Relaxed structures: Pm-3m Sr3BiN(110) on I-42m NiSi3P4(102)

2 cells of Sr3BiN(110) on 1 of NiSi3P4(102), with [001] along [010]; the film is strained by −0.9% and −1.0% in the plane and +0.6% along its normal. The learned potential PET-MAD placed the film on the substrate, for up to three pairs of terminations. DFT then relaxed up to 6 Å on each side of the interface, with the rest of the substrate held and the rest of the film rigid, and the same atoms of each slab alone.

The interface (12 Bi, 12 N, 13 Ni, 52 P, 39 Si and 36 Sr atoms), relaxed in r2SCAN+rVV10:
164
Lattice="5.1548 0 0 0 14.6 0 0 0 60.48" pbc="T T F"
P 1.194 1.849 7.136
P 1.347 5.435 7.719
P 1.139 9.335 7.807
P 1.273 12.862 7.889
Si 0.593 3.485 8.445
Ni 0.561 7.343 8.44
Si 0.567 0.312 8.524
Si 0.396 11.055 8.992
Ni 2.15 1.862 9.439
P 3.755 3.537 9.625
Si 2.522 5.512 9.559
P 3.929 7.311 9.593
Si 2.401 8.995 9.57
P 3.768 0.256 9.654
Si 2.579 12.913 9.684
P 3.577 10.94 9.9
Ni 0.059 11.024 11.364
Si 5.069 0.112 11.5
P 1.27 1.906 11.458
Si 5.077 3.7 11.457
Si 0.009 7.294 11.489
P 1.24 9.179 11.515
P 1.217 12.854 11.523
P 1.344 5.462 11.563
P 3.91 11.01 13.244
Si 2.577 1.87 13.32
P 3.823 3.772 13.305
Ni 2.577 5.52 13.32
P 3.823 7.268 13.335
Si 2.577 9.17 13.32
Si 2.577 12.82 13.32
P 3.91 0.03 13.397
Ni 0 0.04 15.145
Si 0 3.69 15.145
P 1.332 5.53 15.069
Si 0 7.34 15.145
Si 0 10.99 15.145
P 1.245 12.892 15.13
P 1.245 1.788 15.16
P 1.332 9.15 15.222
P 3.91 0.05 16.894
Si 2.577 1.86 16.97
P 3.91 3.67 17.047
Si 2.577 5.51 16.97
P 3.823 7.412 16.955
Ni 2.577 9.16 16.97
P 3.823 10.908 16.985
Si 2.577 12.81 16.97
P 1.332 9.17 18.719
Si 0 0.03 18.795
P 1.245 1.932 18.78
Ni 0 3.68 18.795
P 1.245 5.428 18.81
Si 0 7.33 18.795
Si 0 10.98 18.795
P 1.332 12.79 18.872
P 3.91 3.69 20.544
Si 2.577 1.85 20.62
Si 2.577 5.5 20.62
Si 2.577 9.15 20.62
P 3.823 11.052 20.605
Ni 2.577 12.8 20.62
P 3.823 14.548 20.635
P 3.91 7.31 20.697
Si 0 0.02 22.445
Si 0 3.67 22.445
P 1.245 5.572 22.43
Ni 0 7.32 22.445
Si 0 10.97 22.445
P 1.332 12.81 22.369
P 1.332 1.83 22.522
P 1.245 9.068 22.46
P 3.91 7.33 24.194
P 3.823 0.092 24.255
Ni 2.577 1.84 24.27
P 3.823 3.588 24.285
Si 2.577 5.49 24.27
Si 2.577 9.14 24.27
P 3.91 10.95 24.347
Si 2.577 12.79 24.27
Si 0.042 0.035 26.108
P 1.387 1.863 26.053
Si 5.151 3.651 26.084
Si 5.091 7.265 26.141
P 1.204 9.165 26.081
Ni 0.036 10.972 26.064
P 1.284 12.736 26.116
P 1.326 5.462 26.189
P 3.871 10.923 27.772
P 3.87 3.749 27.924
Si 2.537 9.079 27.908
Si 2.611 1.792 28.047
P 3.76 7.161 28.011
Si 2.584 12.797 27.973
P 3.999 14.582 28.04
Ni 2.355 5.339 28.126
Si 0.731 3.897 29.055
Ni 0.515 0.174 29.363
Si 0.038 10.959 29.644
P 1.332 9.143 29.8
P 1.286 12.807 29.793
P 1.515 2.009 29.98
Si 4.877 7.504 29.998
P 1.201 5.771 30.074
Sr 3.312 4.283 31.674
Sr 3.01 11.253 31.893
Sr 0.594 13.862 32.769
Sr 0.652 6.513 33.104
N 3.153 13.39 33.396
N 3.237 6.099 33.515
Bi 0.631 2.779 33.64
Bi 0.528 10.039 33.739
Sr 3.184 0.835 34.979
Sr 3.18 8.144 35.137
Sr 3.196 4.51 35.328
Sr 3.159 11.895 35.339
Sr 0.604 2.58 37.077
Sr 0.592 9.936 37.131
N 3.182 2.631 37.179
Bi 0.604 6.311 37.191
N 3.166 9.928 37.191
Bi 0.592 13.612 37.212
Sr 3.174 0.812 38.965
Sr 3.174 4.462 38.965
Sr 3.174 8.112 38.965
Sr 3.174 11.762 38.965
Bi 0.597 2.637 40.817
Sr 0.597 6.287 40.817
N 3.174 6.287 40.817
Bi 0.597 9.937 40.817
Sr 0.597 13.587 40.817
N 3.174 13.587 40.817
Sr 3.174 0.812 42.67
Sr 3.174 4.462 42.67
Sr 3.174 8.112 42.67
Sr 3.174 11.762 42.67
Sr 0.597 2.637 44.522
N 3.174 2.637 44.522
Bi 0.597 6.287 44.522
Sr 0.597 9.937 44.522
N 3.174 9.937 44.522
Bi 0.597 13.587 44.522
Sr 3.174 0.812 46.374
Sr 3.174 4.462 46.374
Sr 3.174 8.112 46.374
Sr 3.174 11.762 46.374
Bi 0.597 2.637 48.227
Sr 0.597 6.287 48.227
N 3.174 6.287 48.227
Bi 0.597 9.937 48.227
Sr 0.597 13.587 48.227
N 3.174 13.587 48.227
Sr 3.176 0.938 49.927
Sr 3.176 8.238 49.927
Sr 3.177 4.571 50.236
Sr 3.177 11.871 50.236
Bi 0.599 6.39 51.777
Bi 0.599 13.69 51.777
N 3.173 2.419 51.963
N 3.173 9.719 51.963
Sr 0.6 2.874 52.063
Sr 0.6 10.175 52.063
Sr 3.174 0.534 53.342
Sr 3.174 7.834 53.342

The strained slab of Pm-3m Sr3BiN(110) alone (12 Bi, 12 N and 36 Sr atoms), relaxed in r2SCAN+rVV10:
60
Lattice="5.1548 0 0 0 14.6 0 0 0 34.56" pbc="T T F"
Sr 3.154 4.141 6.612
Sr 3.154 11.441 6.612
Sr 0.577 6.494 7.942
Sr 0.577 13.794 7.942
N 3.154 6.039 8.01
N 3.153 13.339 8.01
Bi 0.577 2.75 8.17
Bi 0.577 10.05 8.17
Sr 3.155 0.924 9.722
Sr 3.154 8.224 9.722
Sr 3.154 4.582 10.035
Sr 3.154 11.882 10.035
Sr 0.578 2.603 11.734
N 3.155 2.611 11.718
Bi 0.577 6.334 11.722
Sr 0.577 9.903 11.734
N 3.154 9.912 11.718
Bi 0.577 13.634 11.722
Sr 3.155 0.796 13.565
Sr 3.155 4.446 13.565
Sr 3.155 8.095 13.565
Sr 3.155 11.746 13.565
Bi 0.577 2.62 15.418
Sr 0.577 6.271 15.418
N 3.155 6.271 15.418
Bi 0.577 9.921 15.418
Sr 0.577 13.57 15.418
N 3.155 13.57 15.418
Sr 3.155 0.796 17.27
Sr 3.155 4.446 17.27
Sr 3.155 8.095 17.27
Sr 3.155 11.746 17.27
Sr 0.577 2.62 19.122
N 3.155 2.62 19.122
Bi 0.577 6.271 19.122
Sr 0.577 9.921 19.122
N 3.155 9.921 19.122
Bi 0.577 13.57 19.122
Sr 3.155 0.796 20.975
Sr 3.155 4.446 20.975
Sr 3.155 8.095 20.975
Sr 3.155 11.746 20.975
Bi 0.577 2.62 22.827
Sr 0.577 6.271 22.827
N 3.155 6.271 22.827
Bi 0.577 9.921 22.827
Sr 0.577 13.57 22.827
N 3.155 13.57 22.827
Sr 3.156 0.922 24.527
Sr 3.156 8.222 24.527
Sr 3.158 4.555 24.836
Sr 3.158 11.855 24.836
Bi 0.58 6.373 26.377
Bi 0.58 13.673 26.377
N 3.153 2.402 26.563
N 3.153 9.702 26.563
Sr 0.58 2.858 26.663
Sr 0.58 10.158 26.663
Sr 3.155 0.518 27.942
Sr 3.155 7.818 27.942
